Relaxed structures: P42/mnm TiO2(101) on Pnma GeS(100)

2 cells of TiO2(101) on 3 of GeS(100), with [010] along [001]; the film is strained by −1.0% and −3.9% in the plane and +2.0% along its normal. The learned potential PET-MAD placed the film on the substrate, for up to three pairs of terminations. DFT then relaxed up to 6 Å on each side of the interface, with the rest of the substrate held and the rest of the film rigid, and the same atoms of each slab alone.

The interface (30 Ge, 64 O, 30 S and 32 Ti atoms), relaxed in r2SCAN+rVV10:
156
Lattice="0 4.4093 0 -10.8062 0 0 0 0 60.48" pbc="T T F"
Ge -8.105 2.646 7.359
Ge -4.503 2.646 7.359
Ge -0.901 2.646 7.359
S -9.903 4.247 7.67
S -6.301 4.247 7.67
S -2.699 4.247 7.67
S -8.101 2.056 9.701
S -4.499 2.056 9.701
S -0.897 2.056 9.701
Ge -9.902 0.457 10.002
Ge -6.3 0.457 10.002
Ge -2.698 0.457 10.002
Ge -8.105 3.83 12.724
Ge -4.503 3.83 12.724
Ge -0.9 3.83 12.724
S -9.906 2.235 13.019
S -6.304 2.235 13.019
S -2.702 2.235 13.019
S -8.105 0.03 15.089
S -4.503 0.03 15.089
S -0.9 0.03 15.089
Ge -9.906 1.626 15.384
Ge -6.304 1.626 15.384
Ge -2.702 1.626 15.384
Ge -8.105 2.784 17.983
Ge -4.503 2.784 17.983
Ge -0.9 2.784 17.983
S -9.906 4.379 18.279
S -6.304 4.379 18.279
S -2.702 4.379 18.279
S -8.105 2.174 20.348
S -4.503 2.174 20.348
S -0.9 2.174 20.348
Ge -9.906 0.579 20.644
Ge -6.304 0.579 20.644
Ge -2.702 0.579 20.644
Ge -8.105 3.83 23.243
Ge -4.503 3.83 23.243
Ge -0.9 3.83 23.243
S -9.906 2.235 23.538
S -6.304 2.235 23.538
S -2.702 2.235 23.538
S -8.105 0.03 25.608
S -4.503 0.03 25.608
S -0.9 0.03 25.608
Ge -9.906 1.626 25.903
Ge -6.304 1.626 25.903
Ge -2.702 1.626 25.903
Ge -4.494 2.679 28.546
Ge -8.105 2.687 28.555
Ge -0.898 2.686 28.585
S -6.3 4.276 28.819
S -9.904 4.283 28.924
S -2.695 4.278 28.876
S -8.079 2.069 30.901
S -4.51 2.061 30.889
S -0.905 2.075 30.931
Ge -9.89 0.52 31.245
Ge -6.294 0.452 31.18
Ge -2.712 0.479 31.226
O -6.058 1.298 33.84
O -0.684 1.244 33.87
O -8.779 1.668 33.872
O -3.363 1.654 33.851
Ti -10.011 0.539 34.653
Ti -4.607 0.568 34.696
Ti -7.306 2.375 34.684
Ti -1.906 2.369 34.687
O -0.315 3.438 35.378
O -5.722 3.467 35.386
O -8.415 3.878 35.379
O -3.024 3.882 35.382
O -9.893 1.258 36.364
O -4.477 1.283 36.375
O -7.179 1.643 36.365
O -1.787 1.649 36.374
Ti -8.359 0.276 37.099
Ti -2.94 0.267 37.108
Ti -0.236 2.634 37.1
Ti -5.652 2.653 37.111
O -9.575 3.475 37.938
O -4.176 3.484 37.943
O -6.881 3.845 37.94
O -1.47 3.843 37.939
O -8.327 1.257 38.855
O -2.924 1.256 38.857
O -5.625 1.659 38.855
O -0.221 1.657 38.856
Ti -6.836 0.353 39.668
Ti -1.433 0.353 39.668
Ti -9.536 2.558 39.671
Ti -4.133 2.558 39.671
O -8.008 3.447 40.463
O -2.605 3.447 40.463
O -10.713 3.876 40.462
O -5.31 3.876 40.462
O -6.773 1.242 41.416
O -1.37 1.242 41.416
O -9.476 1.669 41.414
O -4.073 1.669 41.414
Ti -10.653 0.353 42.204
Ti -5.25 0.353 42.204
Ti -7.949 2.558 42.207
Ti -2.546 2.558 42.207
O -6.421 3.447 43
O -1.018 3.447 43
O -9.127 3.876 42.998
O -3.723 3.876 42.998
O -10.59 1.242 43.952
O -5.187 1.242 43.952
O -7.89 1.669 43.95
O -2.487 1.669 43.95
Ti -9.066 0.353 44.741
Ti -3.663 0.353 44.741
Ti -6.363 2.558 44.744
Ti -0.96 2.558 44.744
O -10.238 3.447 45.536
O -4.835 3.447 45.536
O -7.54 3.876 45.535
O -2.137 3.876 45.535
O -9.004 1.242 46.489
O -3.6 1.242 46.489
O -6.304 1.669 46.487
O -0.9 1.669 46.487
Ti -7.48 0.353 47.277
Ti -2.077 0.353 47.277
Ti -10.18 2.558 47.28
Ti -4.777 2.558 47.28
O -8.699 3.457 48.089
O -3.296 3.457 48.089
O -5.997 3.863 48.094
O -0.594 3.863 48.094
O -7.451 1.277 49.012
O -2.048 1.277 49.012
O -10.153 1.633 49.012
O -4.75 1.633 49.012
Ti -5.981 0.452 49.849
Ti -0.578 0.452 49.849
Ti -8.683 2.454 49.854
Ti -3.28 2.454 49.854
O -7.16 3.488 50.576
O -1.757 3.488 50.576
O -9.862 3.83 50.576
O -4.459 3.83 50.576
O -5.899 1.247 51.577
O -0.496 1.247 51.577
O -8.601 1.662 51.575
O -3.198 1.662 51.575
Ti -9.731 0.128 52.257
Ti -4.328 0.128 52.257
Ti -7.027 2.779 52.256
Ti -1.624 2.779 52.256
O -5.576 3.474 53.113
O -0.172 3.474 53.113
O -8.275 3.846 53.109
O -2.872 3.846 53.109

The strained slab of P42/mnm TiO2(101) alone (64 O and 32 Ti atoms), relaxed in r2SCAN+rVV10:
96
Lattice="0 4.4093 0 -10.8062 0 0 0 0 33.6" pbc="T T F"
O -6.062 1.24 7.166
O -0.659 1.241 7.166
O -8.763 1.618 7.167
O -3.36 1.615 7.166
Ti -9.997 0.546 8.005
Ti -4.595 0.543 8.006
Ti -7.294 2.314 8.007
Ti -1.894 2.313 8.006
O -5.726 3.425 8.704
O -0.324 3.427 8.706
O -8.428 3.842 8.705
O -3.025 3.841 8.705
O -9.87 1.256 9.694
O -4.467 1.256 9.693
O -7.168 1.601 9.694
O -1.765 1.601 9.694
Ti -8.347 0.233 10.424
Ti -2.943 0.234 10.425
Ti -5.644 2.623 10.428
Ti -0.241 2.624 10.425
O -9.58 3.458 11.268
O -4.177 3.457 11.268
O -6.879 3.81 11.267
O -1.476 3.81 11.267
O -8.326 1.23 12.177
O -2.924 1.23 12.177
O -5.625 1.629 12.177
O -0.222 1.628 12.178
Ti -6.841 0.326 12.993
Ti -1.438 0.326 12.993
Ti -9.54 2.53 12.995
Ti -4.137 2.53 12.995
O -8.013 3.419 13.788
O -2.61 3.419 13.788
O -10.718 3.848 13.786
O -5.314 3.848 13.786
O -6.778 1.214 14.741
O -1.375 1.214 14.741
O -9.481 1.641 14.738
O -4.078 1.641 14.738
Ti -10.658 0.326 15.529
Ti -5.255 0.326 15.529
Ti -7.954 2.53 15.532
Ti -2.551 2.53 15.532
O -6.426 3.419 16.324
O -1.023 3.419 16.324
O -9.131 3.848 16.323
O -3.728 3.848 16.323
O -10.595 1.214 17.277
O -5.192 1.214 17.277
O -7.895 1.641 17.275
O -2.492 1.641 17.275
Ti -9.071 0.326 18.066
Ti -3.668 0.326 18.066
Ti -6.368 2.53 18.068
Ti -0.965 2.53 18.068
O -10.243 3.419 18.861
O -4.84 3.419 18.861
O -7.545 3.848 18.859
O -2.142 3.848 18.859
O -9.008 1.214 19.814
O -3.605 1.214 19.814
O -6.309 1.641 19.811
O -0.905 1.641 19.811
Ti -7.485 0.326 20.602
Ti -2.082 0.326 20.602
Ti -10.185 2.53 20.605
Ti -4.782 2.53 20.605
O -8.704 3.429 21.414
O -3.3 3.429 21.414
O -6.002 3.836 21.418
O -0.599 3.836 21.418
O -7.456 1.25 22.337
O -2.053 1.25 22.337
O -10.158 1.605 22.337
O -4.755 1.605 22.337
Ti -5.986 0.424 23.174
Ti -0.583 0.424 23.174
Ti -8.688 2.427 23.178
Ti -3.285 2.427 23.178
O -7.165 3.46 23.901
O -1.762 3.46 23.901
O -9.867 3.802 23.9
O -4.464 3.802 23.9
O -5.904 1.22 24.901
O -0.501 1.22 24.901
O -8.606 1.635 24.899
O -3.203 1.635 24.899
Ti -9.736 0.1 25.581
Ti -4.333 0.1 25.581
Ti -7.032 2.751 25.581
Ti -1.629 2.751 25.581
O -5.58 3.447 26.437
O -0.177 3.447 26.437
O -8.28 3.818 26.434
O -2.877 3.818 26.434
